Relaxed structures from a DFT study of CH3CH2CH2CH3 adsorbed on Ru/Si-terminated CsCl-type RuSi(110)

They can include metastable forms and reference structures, such as a clean host or a free molecule. Learned potentials proposed many of the starting structures, and made any amorphous part.

A slab (C4H10Ru32Si32), relaxed in rev-vdW-DF2 with the first 32 atoms held:
78
Lattice="10.1525 0 0 -3.3842 9.5719 0 0 0 25" pbc="T T F"
Ru 0.846 1.196 6
Si 3.384 1.196 6
Ru 5.922 1.196 6
Si 8.46 1.196 6
Si 0 3.59 6
Ru 2.538 3.59 6
Si 5.076 3.59 6
Ru 7.614 3.59 6
Ru -0.846 5.982 6
Si 1.692 5.982 6
Ru 4.23 5.982 6
Si 6.768 5.982 6
Si -1.692 8.375 6
Ru 0.846 8.375 6
Si 3.384 8.375 6
Ru 5.922 8.375 6
Si 0 0 8.072
Ru 2.538 0 8.072
Si 5.076 0 8.072
Ru 7.614 0 8.072
Ru -0.846 2.393 8.072
Si 1.692 2.393 8.072
Ru 4.23 2.393 8.072
Si 6.768 2.393 8.072
Si -1.692 4.786 8.072
Ru 0.846 4.786 8.072
Si 3.384 4.786 8.072
Ru 5.922 4.786 8.072
Ru -2.538 7.179 8.072
Si 0 7.179 8.072
Ru 2.538 7.179 8.072
Si 5.076 7.179 8.072
Ru 0.843 1.2 10.089
Ru 5.916 1.202 10.098
Ru 2.546 3.585 10.098
Ru 7.602 3.597 10.1
Ru -0.844 5.978 10.089
Ru 4.242 5.973 10.101
Ru 0.85 8.374 10.089
Ru 5.918 8.376 10.09
Si 3.382 1.194 10.183
Si 8.463 1.195 10.185
Si 0.001 3.589 10.184
Si 5.075 3.588 10.188
Si 1.691 5.984 10.184
Si 6.77 5.986 10.187
Si -1.692 8.376 10.175
Si 3.384 8.375 10.184
Ru 7.611 0.001 12.129
Ru 4.224 2.386 12.143
Ru 9.303 2.397 12.127
Ru 0.849 4.784 12.128
Ru -2.53 7.189 12.121
Ru 2.542 7.176 12.127
Ru -0.851 9.565 12.121
Si 6.777 2.384 12.231
Si -1.676 4.798 12.25
Si 3.373 4.791 12.236
Ru 5.925 4.79 12.156
Si 10.15 0.004 12.284
Si 1.677 2.381 12.269
Si 0.005 7.179 12.286
Si 5.083 7.198 12.263
Si 1.684 9.553 12.265
H 5.92 4.67 14.326
H 4.373 2.563 14.473
H 6.732 2.588 15.395
H 8.21 4.729 15.431
H 7.415 6.319 15.446
C 6.037 4.629 15.451
C 4.573 2.545 15.572
H 5.177 5.21 15.829
C 7.351 5.291 15.833
H 4.518 1.491 15.882
C 5.926 3.171 15.881
H 3.746 3.097 16.044
H 7.462 5.331 16.928
H 6.122 3.106 16.966

A slab (C4H10Ru32Si32), relaxed in rev-vdW-DF2 with the first 32 atoms held:
78
Lattice="10.1525 0 0 -3.3842 9.5719 0 0 0 25" pbc="T T F"
Ru 0.846 1.196 6
Si 3.384 1.196 6
Ru 5.922 1.196 6
Si 8.46 1.196 6
Si 0 3.59 6
Ru 2.538 3.59 6
Si 5.076 3.59 6
Ru 7.614 3.59 6
Ru -0.846 5.982 6
Si 1.692 5.982 6
Ru 4.23 5.982 6
Si 6.768 5.982 6
Si -1.692 8.375 6
Ru 0.846 8.375 6
Si 3.384 8.375 6
Ru 5.922 8.375 6
Si 0 0 8.072
Ru 2.538 0 8.072
Si 5.076 0 8.072
Ru 7.614 0 8.072
Ru -0.846 2.393 8.072
Si 1.692 2.393 8.072
Ru 4.23 2.393 8.072
Si 6.768 2.393 8.072
Si -1.692 4.786 8.072
Ru 0.846 4.786 8.072
Si 3.384 4.786 8.072
Ru 5.922 4.786 8.072
Ru -2.538 7.179 8.072
Si 0 7.179 8.072
Ru 2.538 7.179 8.072
Si 5.076 7.179 8.072
Ru 0.84 1.202 10.098
Ru 5.92 1.2 10.089
Ru 2.525 3.597 10.101
Ru 7.622 3.585 10.098
Ru -0.835 5.973 10.101
Ru 4.232 5.978 10.089
Ru 0.841 8.376 10.09
Ru 5.926 8.374 10.089
Si 3.386 1.195 10.185
Si 8.458 1.194 10.183
Si -0.001 3.588 10.188
Si 5.077 3.589 10.184
Si 1.694 5.986 10.187
Si 6.767 5.984 10.184
Si -1.692 8.375 10.184
Si 3.384 8.376 10.175
Ru 2.534 0.002 12.129
Ru 4.226 2.396 12.127
Ru 9.3 2.386 12.144
Ru 5.925 4.784 12.128
Ru -2.534 7.177 12.127
Ru 2.545 7.189 12.121
Ru 4.224 9.564 12.121
Si 1.7 2.385 12.232
Ru 0.847 4.791 12.156
Si 8.448 4.792 12.234
Si 5.073 0.004 12.285
Si 6.752 2.38 12.268
Si 3.4 4.798 12.251
Si 0.006 7.199 12.262
Si 5.081 7.178 12.286
Si 6.76 9.553 12.265
H 0.818 4.679 14.32
H -0.732 2.572 14.458
H 1.6 2.607 15.437
C 0.914 4.652 15.448
H 2.301 6.335 15.447
H 3.088 4.74 15.459
C -0.562 2.576 15.563
H 0.052 5.243 15.803
C 2.226 5.31 15.843
H 9.519 1.53 15.893
C 0.786 3.2 15.894
H 8.754 3.144 15.999
H 2.32 5.361 16.939
H 0.956 3.15 16.986

A slab (C4H10Ru32Si32), relaxed in rev-vdW-DF2 with the first 32 atoms held:
78
Lattice="10.1525 0 0 -3.3842 9.5719 0 0 0 25" pbc="T T F"
Ru 0.846 1.196 6
Si 3.384 1.196 6
Ru 5.922 1.196 6
Si 8.46 1.196 6
Si 0 3.59 6
Ru 2.538 3.59 6
Si 5.076 3.59 6
Ru 7.614 3.59 6
Ru -0.846 5.982 6
Si 1.692 5.982 6
Ru 4.23 5.982 6
Si 6.768 5.982 6
Si -1.692 8.375 6
Ru 0.846 8.375 6
Si 3.384 8.375 6
Ru 5.922 8.375 6
Si 0 0 8.072
Ru 2.538 0 8.072
Si 5.076 0 8.072
Ru 7.614 0 8.072
Ru -0.846 2.393 8.072
Si 1.692 2.393 8.072
Ru 4.23 2.393 8.072
Si 6.768 2.393 8.072
Si -1.692 4.786 8.072
Ru 0.846 4.786 8.072
Si 3.384 4.786 8.072
Ru 5.922 4.786 8.072
Ru -2.538 7.179 8.072
Si 0 7.179 8.072
Ru 2.538 7.179 8.072
Si 5.076 7.179 8.072
Ru 0.844 1.2 10.09
Ru 5.909 1.206 10.101
Ru 2.552 3.581 10.102
Ru 7.607 3.593 10.098
Ru -0.844 5.979 10.089
Ru 4.236 5.976 10.098
Ru 0.851 8.374 10.09
Ru 5.918 8.377 10.089
Si 3.381 1.192 10.187
Si 8.463 1.195 10.185
Si 0 3.59 10.184
Si 5.078 3.591 10.188
Si 1.69 5.984 10.185
Si 6.771 5.986 10.183
Si -1.693 8.375 10.175
Si 3.384 8.375 10.184
Ru 7.609 0.003 12.127
Ru -0.848 2.396 12.129
Ru 0.849 4.782 12.127
Ru 5.93 4.794 12.144
Ru -2.533 7.187 12.12
Ru 2.543 7.177 12.129
Ru -0.854 9.561 12.121
Ru 4.229 2.39 12.158
Si 6.782 2.389 12.23
Si 3.376 4.795 12.23
Si 10.147 0.001 12.285
Si 1.676 2.38 12.257
Si -1.676 4.8 12.269
Si 0.002 7.174 12.285
Si 5.084 7.199 12.266
Si 1.685 9.551 12.255
H 4.341 2.489 14.275
H 5.824 4.641 14.476
C 4.275 2.478 15.407
H 3.472 4.477 15.434
H 5.245 0.539 15.581
H 6.375 1.905 15.609
H 3.283 2.043 15.616
C 5.618 4.659 15.574
C 5.377 1.573 15.935
C 4.318 3.928 15.885
H 5.572 5.719 15.866
H 6.493 4.203 16.061
H 5.37 1.555 17.037
H 4.142 3.944 16.976

A slab (C4H10Ru32Si32), relaxed in rev-vdW-DF2 with the first 32 atoms held:
78
Lattice="10.1525 0 0 -3.3842 9.5719 0 0 0 25" pbc="T T F"
Ru 0.846 1.196 6
Si 3.384 1.196 6
Ru 5.922 1.196 6
Si 8.46 1.196 6
Si 0 3.59 6
Ru 2.538 3.59 6
Si 5.076 3.59 6
Ru 7.614 3.59 6
Ru -0.846 5.982 6
Si 1.692 5.982 6
Ru 4.23 5.982 6
Si 6.768 5.982 6
Si -1.692 8.375 6
Ru 0.846 8.375 6
Si 3.384 8.375 6
Ru 5.922 8.375 6
Si 0 0 8.072
Ru 2.538 0 8.072
Si 5.076 0 8.072
Ru 7.614 0 8.072
Ru -0.846 2.393 8.072
Si 1.692 2.393 8.072
Ru 4.23 2.393 8.072
Si 6.768 2.393 8.072
Si -1.692 4.786 8.072
Ru 0.846 4.786 8.072
Si 3.384 4.786 8.072
Ru 5.922 4.786 8.072
Ru -2.538 7.179 8.072
Si 0 7.179 8.072
Ru 2.538 7.179 8.072
Si 5.076 7.179 8.072
Ru 0.858 1.187 10.101
Ru 5.924 1.192 10.089
Ru 2.533 3.59 10.09
Ru 7.618 3.588 10.088
Ru -0.852 5.988 10.098
Ru 4.228 5.986 10.089
Ru 0.833 8.383 10.101
Ru 5.93 8.371 10.097
Si 3.385 1.2 10.187
Si 8.459 1.197 10.184
Si 0 3.589 10.184
Si 5.076 3.59 10.175
Si 1.694 5.98 10.185
Si 6.766 5.979 10.183
Si -1.694 8.374 10.188
Si 3.385 8.374 10.184
Ru -0.842 2.39 12.127
Ru 4.237 2.403 12.121
Ru 0.842 4.787 12.129
Ru 5.917 4.778 12.12
Ru 2.534 7.182 12.127
Ru 7.608 7.17 12.143
Ru 4.233 9.569 12.128
Ru 2.539 0.004 12.156
Si 10.141 0.004 12.235
Si 0.008 7.17 12.232
Si 5.092 0.012 12.251
Si 1.699 2.412 12.262
Si 6.773 2.393 12.286
Si 3.381 4.789 12.284
Si 8.452 4.766 12.266
Si 5.061 7.167 12.268
H -0.866 9.453 14.33
H -2.41 7.343 14.48
H -0.056 7.378 15.412
H 1.415 9.525 15.445
H 3.998 1.541 15.456
C -0.758 9.417 15.457
C -2.216 7.33 15.579
H 1.763 0.426 15.827
C 3.937 0.512 15.844
H 7.883 6.277 15.894
C -0.866 7.96 15.891
H 7.106 7.881 16.047
H 4.042 0.554 16.939
H -0.675 7.901 16.978

A slab (C4H10Ru32Si32), relaxed in rev-vdW-DF2 with the first 32 atoms held:
78
Lattice="10.1525 0 0 -3.3842 9.5719 0 0 0 25" pbc="T T F"
Ru 0.846 1.196 6
Si 3.384 1.196 6
Ru 5.922 1.196 6
Si 8.46 1.196 6
Si 0 3.59 6
Ru 2.538 3.59 6
Si 5.076 3.59 6
Ru 7.614 3.59 6
Ru -0.846 5.982 6
Si 1.692 5.982 6
Ru 4.23 5.982 6
Si 6.768 5.982 6
Si -1.692 8.375 6
Ru 0.846 8.375 6
Si 3.384 8.375 6
Ru 5.922 8.375 6
Si 0 0 8.072
Ru 2.538 0 8.072
Si 5.076 0 8.072
Ru 7.614 0 8.072
Ru -0.846 2.393 8.072
Si 1.692 2.393 8.072
Ru 4.23 2.393 8.072
Si 6.768 2.393 8.072
Si -1.692 4.786 8.072
Ru 0.846 4.786 8.072
Si 3.384 4.786 8.072
Ru 5.922 4.786 8.072
Ru -2.538 7.179 8.072
Si 0 7.179 8.072
Ru 2.538 7.179 8.072
Si 5.076 7.179 8.072
Ru 0.839 1.2 10.097
Ru 5.935 1.188 10.101
Ru 2.541 3.586 10.089
Ru 7.621 3.584 10.098
Ru -0.85 5.984 10.089
Ru 4.235 5.982 10.089
Ru 0.844 8.379 10.09
Ru 5.911 8.385 10.101
Si 3.384 1.196 10.184
Si 8.461 1.198 10.187
Si 0.002 3.592 10.183
Si 5.075 3.59 10.185
Si 1.691 5.981 10.175
Si 6.769 5.981 10.184
Si -1.69 8.374 10.185
Si 3.381 8.372 10.186
Ru 2.535 0.003 12.129
Ru -0.841 2.4 12.143
Ru 4.234 2.389 12.127
Ru 0.85 4.793 12.121
Ru 5.925 4.784 12.128
Ru 2.53 7.167 12.121
Ru 7.61 7.181 12.127
Si 6.761 2.402 12.236
Si 5.071 7.159 12.249
Si -3.373 9.567 12.231
Ru 4.226 9.568 12.156
Si 1.708 2.407 12.266
Si -1.686 4.803 12.27
Si 3.385 4.781 12.286
Si -0.005 7.18 12.284
Si 1.676 9.559 12.261
H 7.707 0.037 14.311
H 9.204 2.182 14.484
H 4.976 7.424 15.438
H 3.215 7.67 15.415
C 4.377 9.516 15.439
H 6.533 9.51 15.419
C 9.265 1.998 15.583
H 6.929 0.574 15.798
C 4.161 8.06 15.821
C 9.1 0.515 15.89
H 0.088 2.386 15.912
H 8.47 2.605 16.043
H 4.135 7.946 16.916
H 9.205 0.351 16.978
